Relaxed structures from a DFT study of interstitial Mg at the perfect basal screw dislocation in GaN (P63mc)

They can include metastable forms and reference structures, such as a clean host or a free molecule. Learned potentials proposed many of the starting structures, and made any amorphous part.

The defect in the dipole's cell (Ga288MgN288, charge -2), relaxed in r2SCAN:
577
Lattice="16.6421 -15.5336 1.5917 16.5744 15.5336 -1.592 0 0 12.7345" pbc="T T T"
N 23.285 7.367 -0.745
Ga 10.366 8.076 -0.617
N 12.208 7.449 -0.466
Ga 21.451 8.054 -0.536
N 21.444 10.016 -0.512
Ga 12.212 10.658 -0.484
N 21.446 4.812 -0.397
Ga 12.22 5.497 -0.404
N 17.738 7.45 -0.406
Ga 15.899 8.085 -0.394
N 15.901 10.036 -0.404
Ga 17.742 10.67 -0.404
N 15.902 4.861 -0.294
Ga 17.74 5.501 -0.304
N 17.736 12.621 -0.336
Ga 15.899 13.258 -0.312
N 12.202 2.264 -0.164
N 17.676 2.262 -0.053
Ga 15.863 2.911 -0.102
Ga 21.328 2.858 -0.063
N 26.026 2.201 0.125
Ga 29.765 2.906 0.123
N 15.903 -0.327 0.171
Ga 12.233 0.318 0.192
Ga 17.729 0.315 0.173
N 3.865 2.268 0.193
Ga 15.918 -2.274 0.319
N 21.376 -0.404 0.307
N 22.987 2.073 0.283
N 12.244 -2.918 0.388
N 17.754 -2.92 0.36
N 10.424 -0.325 0.377
Ga 10.409 -2.267 0.522
Ga 21.422 -2.326 0.475
Ga 26.054 5.474 0.55
N 10.408 -5.5 0.626
Ga 23.187 0.214 0.585
Ga 7.613 2.898 0.559
N 7.617 4.85 0.616
Ga 23.306 -4.859 0.688
N 23.288 -2.902 0.691
Ga 24.202 8.061 0.82
Ga 6.703 -4.857 0.908
N 6.69 -2.903 0.945
N 27.011 -5.504 0.952
N 24.224 4.817 0.963
Ga 9.446 5.485 0.975
N 9.433 7.44 0.963
Ga 27.019 -2.3 1.081
N 20.503 7.439 1.074
Ga 13.135 8.082 1.133
N 13.138 10.031 1.114
Ga 20.508 10.667 1.093
N 28.856 -2.928 1.198
Ga 4.856 -2.276 1.159
N 27.044 -0.355 1.246
N 13.146 4.859 1.213
Ga 20.504 5.487 1.19
N 14.975 7.451 1.199
Ga 18.665 8.083 1.174
N 18.666 10.034 1.179
Ga 14.976 10.67 1.189
Ga 6.646 0.348 1.298
N 9.395 2.249 1.256
N 18.658 4.862 1.296
Ga 14.98 5.501 1.283
N 14.976 12.619 1.266
Ga 18.661 13.26 1.262
N 4.838 -0.326 1.375
N 32.541 -0.327 1.429
Ga 28.857 0.309 1.387
Ga 13.123 2.912 1.423
Ga 1.155 0.321 1.458
N 14.95 2.268 1.507
Ga 18.584 2.911 1.523
Ga 24.029 2.946 1.497
N 20.368 2.249 1.565
N 15.019 -13.272 1.683
Ga 18.69 -12.618 1.727
Ga 14.984 0.319 1.744
N 28.802 2.259 1.686
N 13.162 -0.324 1.802
N 18.643 -0.338 1.796
Ga 20.465 0.314 1.843
Ga 4.8 2.92 1.826
Ga 26.959 2.9 1.766
N 13.195 -10.681 1.924
N 18.704 -10.668 1.892
Ga 15.026 -10.034 1.882
N 15.001 -2.913 1.924
Ga 18.673 -2.282 1.949
Ga 20.54 -10.029 1.993
N 15.013 -8.085 1.973
Ga 13.175 -7.446 2.026
Ga 18.696 -7.449 2.006
N 18.691 -5.502 2.012
Ga 15.008 -4.86 1.99
Ga 13.164 -2.271 1.957
Ga 9.442 0.321 1.959
N 6.591 2.237 2.018
N 20.535 -8.08 2.103
N 13.172 -5.499 2.056
Ga 20.531 -4.876 2.104
N 20.509 -2.932 2.075
N 27.01 4.841 2.087
N 9.469 -8.104 2.178
Ga 9.47 -4.858 2.227
N 9.462 -2.909 2.152
N 24.265 -0.352 2.191
Ga 6.668 5.482 2.198
Ga 24.236 -7.457 2.317
N 24.238 -5.501 2.3
Ga 24.239 -2.291 2.312
N 23.263 7.462 2.449
N 7.635 -5.513 2.472
Ga 26.079 -4.876 2.537
Ga 7.639 -2.256 2.524
Ga 23.249 5.529 2.545
N 26.069 -2.928 2.63
N 10.391 4.851 2.608
Ga 10.367 8.075 2.57
N 3.922 -2.913 2.747
N 7.685 -0.316 2.74
N 12.209 7.448 2.719
Ga 21.422 8.093 2.65
N 21.434 10.042 2.674
Ga 12.209 10.666 2.699
Ga 29.781 -2.279 2.812
Ga 26.042 0.32 2.813
Ga 10.375 2.906 2.848
N 21.425 4.863 2.794
Ga 12.221 5.497 2.783
N 17.735 7.454 2.777
Ga 15.897 8.088 2.79
N 15.899 10.038 2.779
Ga 17.739 10.675 2.777
N 17.735 12.625 2.846
N 15.9 4.863 2.89
Ga 17.735 5.505 2.88
Ga 15.898 13.261 2.871
N 2.08 -0.324 3.026
N 29.794 -0.329 2.958
Ga 3.906 0.335 3.014
Ga 31.619 0.317 3.035
N 12.201 2.265 3.026
N 23.113 2.221 3.078
N 17.684 2.267 3.141
Ga 15.867 2.913 3.088
Ga 21.328 2.909 3.088
N 17.77 -13.267 3.295
Ga 15.946 -12.622 3.284
Ga 29.767 2.916 3.276
N 15.906 -0.324 3.356
Ga 12.233 0.32 3.378
Ga 17.732 0.321 3.36
N 3.865 2.269 3.376
N 25.968 2.276 3.364
N 15.951 -10.673 3.458
Ga 12.262 -10.034 3.534
Ga 17.784 -10.03 3.489
N 17.756 -2.912 3.547
Ga 15.919 -2.271 3.503
N 21.425 -0.335 3.482
N 21.468 -10.662 3.586
N 12.245 -8.082 3.62
N 17.775 -8.081 3.59
Ga 15.937 -7.444 3.565
N 15.932 -5.496 3.583
Ga 17.769 -4.86 3.596
N 12.243 -2.914 3.572
N 10.424 -0.321 3.56
Ga 21.467 -7.452 3.713
N 21.467 -5.501 3.709
Ga 12.245 -4.859 3.651
Ga 10.409 -2.262 3.702
Ga 21.446 -2.281 3.659
Ga 23.24 0.326 3.654
Ga 7.613 2.899 3.744
Ga 26.063 5.519 3.719
Ga 10.404 -7.443 3.753
N 10.407 -5.494 3.802
N 7.617 4.851 3.8
N 23.304 -8.096 3.887
Ga 23.304 -4.862 3.877
N 23.287 -2.909 3.884
Ga 24.211 8.132 4.002
N 27.014 -5.506 4.139
Ga 6.7 -4.846 4.083
N 6.689 -2.894 4.123
N 24.236 4.889 4.098
N 9.433 7.44 4.147
Ga 27.017 -2.27 4.248
Ga 9.445 5.486 4.16
Ga 4.854 -2.273 4.338
N 20.49 7.464 4.261
Ga 13.135 8.085 4.317
N 13.137 10.035 4.297
Ga 20.5 10.686 4.279
N 28.851 -2.918 4.378
N 27.038 -0.319 4.377
N 9.393 2.25 4.441
Ga 24.23 2.95 4.355
N 13.15 4.86 4.399
Ga 20.484 5.516 4.384
N 14.976 7.452 4.385
Ga 18.654 8.094 4.36
N 18.661 10.044 4.362
Ga 14.976 10.672 4.373
N 14.974 12.622 4.449
Ga 18.658 13.266 4.446
Ga 6.646 0.349 4.481
N 18.655 4.867 4.48
Ga 14.984 5.501 4.471
N 4.838 -0.323 4.557
N 32.54 -0.323 4.612
Ga 1.154 0.323 4.641
Ga 28.86 0.316 4.554
Ga 13.13 2.913 4.611
N 14.96 2.272 4.698
N 20.436 2.276 4.727
Ga 18.622 2.916 4.701
N 28.868 2.264 4.849
N 15.02 -13.268 4.851
Ga 18.689 -12.617 4.91
Ga 14.988 0.323 4.929
Ga 27.069 2.947 4.923
N 13.165 -0.32 4.986
N 18.671 -0.323 4.974
Ga 20.496 0.336 5.027
Ga 4.799 2.922 5.01
N 13.2 -10.671 5.095
N 18.704 -10.667 5.075
Ga 15.03 -10.029 5.06
N 15.003 -2.909 5.107
Ga 13.165 -2.267 5.14
Ga 18.684 -2.271 5.13
Ga 9.442 0.321 5.144
Ga 20.54 -10.027 5.177
N 15.016 -8.08 5.153
Ga 13.178 -7.438 5.202
Ga 18.698 -7.443 5.19
N 13.174 -5.492 5.236
N 18.697 -5.494 5.195
Ga 15.01 -4.856 5.172
N 6.59 2.238 5.202
N 27.037 4.887 5.245
N 20.535 -8.08 5.287
Ga 20.537 -4.858 5.284
N 9.466 -2.892 5.333
N 20.522 -2.907 5.251
N 24.285 -0.306 5.322
N 9.47 -8.064 5.359
Ga 9.479 -4.835 5.405
Ga 6.667 5.484 5.381
Ga 24.238 -7.455 5.502
N 24.243 -5.499 5.484
Ga 24.243 -2.253 5.478
Ga 23.244 5.617 5.639
N 23.25 7.547 5.598
N 7.642 -5.46 5.653
Ga 26.08 -4.86 5.714
Ga 7.638 -2.254 5.707
N 26.071 -2.908 5.801
N 10.392 4.852 5.792
Ga 10.366 8.081 5.752
Ga 21.412 8.124 5.833
N 3.92 -2.899 5.931
N 7.684 -0.314 5.924
N 12.208 7.451 5.902
N 21.426 10.068 5.859
Ga 12.208 10.668 5.882
Ga 29.778 -2.275 5.994
Ga 26.079 0.347 5.959
N 23.201 2.256 6.025
Ga 10.375 2.907 6.032
N 21.442 4.9 5.963
Ga 12.221 5.499 5.966
N 17.738 7.454 5.966
Ga 15.899 8.088 5.976
N 15.9 10.038 5.963
Ga 17.739 10.678 5.964
N 17.735 12.628 6.031
N 29.785 -0.325 6.137
N 15.911 4.862 6.077
Ga 17.747 5.503 6.073
Ga 15.897 13.262 6.055
N 2.078 -0.319 6.21
Ga 3.905 0.336 6.197
Ga 31.615 0.318 6.218
N 12.201 2.266 6.208
Ga 21.424 2.95 6.243
N 17.73 2.273 6.325
Ga 15.896 2.913 6.272
N 17.767 -13.264 6.475
Ga 15.94 -12.621 6.463
N 15.919 -0.319 6.537
Ga 17.748 0.325 6.54
N 26.143 2.283 6.464
Ga 29.777 2.917 6.469
N 15.948 -10.671 6.64
Ga 12.233 0.321 6.562
N 3.863 2.271 6.559
Ga 12.285 -10.012 6.709
Ga 17.782 -10.029 6.671
Ga 15.936 -7.442 6.748
N 17.761 -2.908 6.725
Ga 15.924 -2.268 6.685
N 10.425 -0.319 6.746
N 21.462 -0.309 6.656
N 21.467 -10.66 6.77
N 12.258 -8.065 6.799
N 17.774 -8.08 6.77
N 15.933 -5.493 6.765
Ga 12.252 -4.851 6.835
Ga 17.771 -4.857 6.777
N 12.247 -2.908 6.756
Ga 21.462 -2.264 6.838
Ga 23.278 0.397 6.786
Ga 10.422 -7.412 6.928
Ga 21.469 -7.449 6.893
N 21.473 -5.498 6.884
Ga 10.411 -2.26 6.889
Ga 7.612 2.899 6.927
Ga 26.112 5.586 6.877
N 10.413 -5.469 6.98
N 7.616 4.851 6.983
N 23.304 -8.094 7.07
Ga 23.309 -4.85 7.054
N 23.299 -2.893 7.055
Ga 24.45 3.155 7.103
N 24.263 5.113 7.125
Ga 24.216 8.108 7.185
N 27.011 -5.499 7.32
Ga 6.699 -4.839 7.276
N 6.688 -2.887 7.31
Ga 9.444 5.488 7.342
N 9.431 7.443 7.329
Ga 27.014 -2.266 7.425
N 20.503 7.46 7.448
Ga 4.853 -2.269 7.525
Ga 13.136 8.084 7.499
Ga 18.664 8.09 7.548
N 13.138 10.033 7.478
N 18.663 10.042 7.547
Ga 20.501 10.688 7.47
N 28.849 -2.916 7.562
N 27.027 -0.317 7.557
N 9.392 2.25 7.624
N 13.151 4.86 7.581
Ga 20.52 5.505 7.578
N 14.976 7.451 7.569
Ga 14.977 10.671 7.557
N 14.975 12.62 7.633
Ga 18.658 13.266 7.632
N 4.836 -0.321 7.742
Ga 6.646 0.349 7.666
Ga 28.857 0.313 7.74
N 18.683 4.862 7.669
Ga 14.985 5.5 7.653
N 32.538 -0.323 7.795
Ga 1.152 0.324 7.826
Ga 13.133 2.912 7.789
N 14.964 2.27 7.869
N 20.54 2.276 7.918
Ga 18.688 2.91 7.888
N 15.027 -13.267 8.038
N 28.877 2.257 8.047
Ga 18.687 -12.616 8.092
Ga 14.993 0.322 8.109
Ga 27.062 2.9 8.139
Ga 15.03 -10.029 8.246
N 13.169 -0.319 8.168
N 18.682 -0.321 8.15
Ga 20.513 0.326 8.205
Ga 4.798 2.921 8.194
N 13.199 -10.67 8.28
N 18.703 -10.666 8.258
N 15.017 -8.08 8.338
N 15.005 -2.909 8.288
Ga 13.168 -2.266 8.324
Ga 18.688 -2.273 8.309
Ga 9.441 0.321 8.329
Ga 20.539 -10.026 8.36
Ga 13.179 -7.437 8.391
Ga 18.696 -7.447 8.372
N 13.174 -5.491 8.422
N 18.695 -5.499 8.376
Ga 15.011 -4.856 8.356
N 20.522 -2.925 8.412
N 6.589 2.238 8.386
N 27.021 4.855 8.427
N 20.536 -8.077 8.468
N 9.504 -8.012 8.537
Ga 20.535 -4.87 8.457
N 9.465 -2.896 8.518
N 24.253 -0.27 8.522
Ga 9.478 -4.843 8.594
Ga 6.666 5.483 8.564
Ga 24.236 -7.451 8.684
N 24.239 -5.493 8.666
Ga 24.235 -2.241 8.652
N 7.641 -5.472 8.842
Ga 23.296 5.554 8.826
N 23.271 7.493 8.802
Ga 26.076 -4.856 8.895
Ga 7.638 -2.256 8.895
Ga 10.365 8.082 8.934
N 26.064 -2.901 8.981
N 10.391 4.852 8.974
Ga 21.431 8.101 9.02
N 21.434 10.049 9.041
N 3.919 -2.897 9.119
N 7.683 -0.314 9.11
Ga 12.22 5.499 9.147
N 12.207 7.451 9.084
N 17.74 7.45 9.147
N 15.901 10.036 9.147
Ga 12.212 10.659 9.066
Ga 17.741 10.674 9.149
Ga 29.778 -2.28 9.178
Ga 26.072 0.301 9.162
Ga 10.376 2.907 9.213
N 21.481 4.847 9.156
Ga 15.902 8.086 9.159
N 17.735 12.624 9.216
Ga 15.897 13.259 9.24
N 29.786 -0.33 9.322
Ga 24.442 3.081 9.341
N 15.911 4.861 9.257
Ga 17.75 5.499 9.25
N 2.076 -0.319 9.395
Ga 3.904 0.334 9.383
Ga 31.615 0.316 9.403
N 12.202 2.264 9.387
Ga 15.894 2.91 9.441
N 17.722 2.266 9.48
Ga 21.42 2.885 9.555
N 17.768 -13.264 9.661
Ga 15.942 -12.622 9.651
N 15.919 -0.322 9.717
Ga 12.234 0.319 9.744
Ga 17.75 0.318 9.719
N 3.863 2.27 9.744
Ga 29.78 2.911 9.664
N 15.946 -10.673 9.826
N 21.377 -0.393 9.848
N 26.155 2.201 9.767
Ga 12.275 -10.028 9.899
Ga 17.781 -10.032 9.856
Ga 15.936 -7.445 9.933
N 15.931 -5.497 9.949
N 12.247 -2.91 9.939
N 17.761 -2.915 9.902
Ga 15.925 -2.271 9.867
N 10.425 -0.322 9.929
N 21.466 -10.661 9.953
N 12.257 -8.077 9.987
N 17.773 -8.084 9.954
Ga 12.251 -4.853 10.022
Ga 17.77 -4.863 9.959
Ga 21.427 -2.318 10.024
Ga 23.178 0.241 10.026
Ga 10.423 -7.417 10.13
Ga 21.469 -7.449 10.076
N 21.472 -5.496 10.068
Ga 10.41 -2.265 10.074
N 23.047 2.106 10.095
Ga 7.612 2.898 10.11
Ga 26.095 5.514 10.083
N 10.413 -5.474 10.176
Ga 23.31 -4.846 10.24
N 23.296 -2.88 10.243
N 7.616 4.851 10.166
N 23.304 -8.095 10.252
N 24.291 4.838 10.35
Ga 24.214 8.071 10.389
N 27.009 -5.497 10.502
Ga 6.704 -4.853 10.464
N 6.69 -2.898 10.497
Ga 9.445 5.487 10.525
N 9.432 7.442 10.512
Ga 27.021 -2.296 10.612
N 20.506 7.438 10.627
N 28.856 -2.929 10.747
Ga 4.856 -2.275 10.712
Ga 20.521 5.484 10.747
Ga 13.136 8.081 10.683
Ga 18.669 8.081 10.729
N 13.139 10.029 10.664
N 18.667 10.034 10.731
Ga 14.977 10.669 10.74
Ga 20.509 10.67 10.655
N 27.043 -0.36 10.752
Ga 6.646 0.347 10.85
N 9.393 2.249 10.806
N 13.149 4.859 10.763
N 18.671 4.859 10.849
Ga 14.984 5.498 10.832
N 14.976 7.449 10.75
N 14.974 12.619 10.818
Ga 18.661 13.26 10.815
N 4.837 -0.325 10.926
Ga 28.861 0.306 10.925
N 32.536 -0.325 10.982
Ga 1.151 0.322 11.012
N 14.961 2.268 11.045
Ga 13.131 2.911 10.969
N 20.382 2.232 11.122
Ga 18.604 2.907 11.078
N 15.03 -13.27 11.227
N 28.874 2.252 11.241
Ga 18.686 -12.618 11.279
N 18.646 -0.343 11.345
Ga 14.991 0.319 11.29
N 18.702 -10.667 11.443
Ga 15.026 -10.033 11.432
N 13.168 -0.322 11.351
Ga 20.474 0.298 11.401
Ga 4.8 2.92 11.377
Ga 27.065 2.908 11.36
N 13.193 -10.676 11.472
Ga 20.539 -10.028 11.543
N 15.016 -8.084 11.523
Ga 15.01 -4.86 11.541
N 15.004 -2.913 11.471
Ga 13.167 -2.269 11.508
Ga 18.672 -2.287 11.497
Ga 9.441 0.32 11.511
Ga 18.693 -7.452 11.556
Ga 13.178 -7.445 11.577
N 13.173 -5.498 11.607
N 18.687 -5.506 11.56
Ga 20.528 -4.886 11.647
N 20.504 -2.947 11.609
Mg 24.338 2.115 11.641
N 6.59 2.237 11.569
N 27.018 4.848 11.642
N 9.49 -8.072 11.725
N 20.535 -8.078 11.652
N 9.462 -2.906 11.705
Ga 6.667 5.482 11.748
N 24.239 -5.497 11.848
Ga 9.473 -4.855 11.784
N 24.275 -0.268 11.766
Ga 24.235 -7.455 11.866
Ga 24.242 -2.248 11.858
N 7.638 -5.504 12.032
Ga 23.3 5.372 12.032
Ga 26.076 -4.865 12.084
Ga 7.639 -2.259 12.078
N 26.068 -2.91 12.176
N 10.391 4.851 12.157
N 3.923 -2.912 12.304
N 7.683 -0.318 12.293
Ga 29.777 -2.282 12.363
Ga 26.144 0.24 12.385
Ga 10.376 2.906 12.395
N 29.781 -0.332 12.513
N 2.079 -0.324 12.577
Ga 3.905 0.333 12.565
Ga 31.611 0.313 12.59
N 17.766 -13.266 12.848
Ga 15.938 -12.625 12.841
N 15.945 -10.676 13.012
Ga 17.78 -10.033 13.041
N 21.467 -10.661 13.137
Ga 12.272 -10.03 13.093
N 17.772 -8.085 13.14
Ga 15.934 -7.447 13.118
N 15.929 -5.5 13.134
Ga 17.767 -4.867 13.146
N 12.252 -8.083 13.173
Ga 12.245 -4.863 13.205
Ga 21.467 -7.453 13.263
Ga 10.409 -7.449 13.315
N 21.467 -5.501 13.258
N 23.304 -8.096 13.436
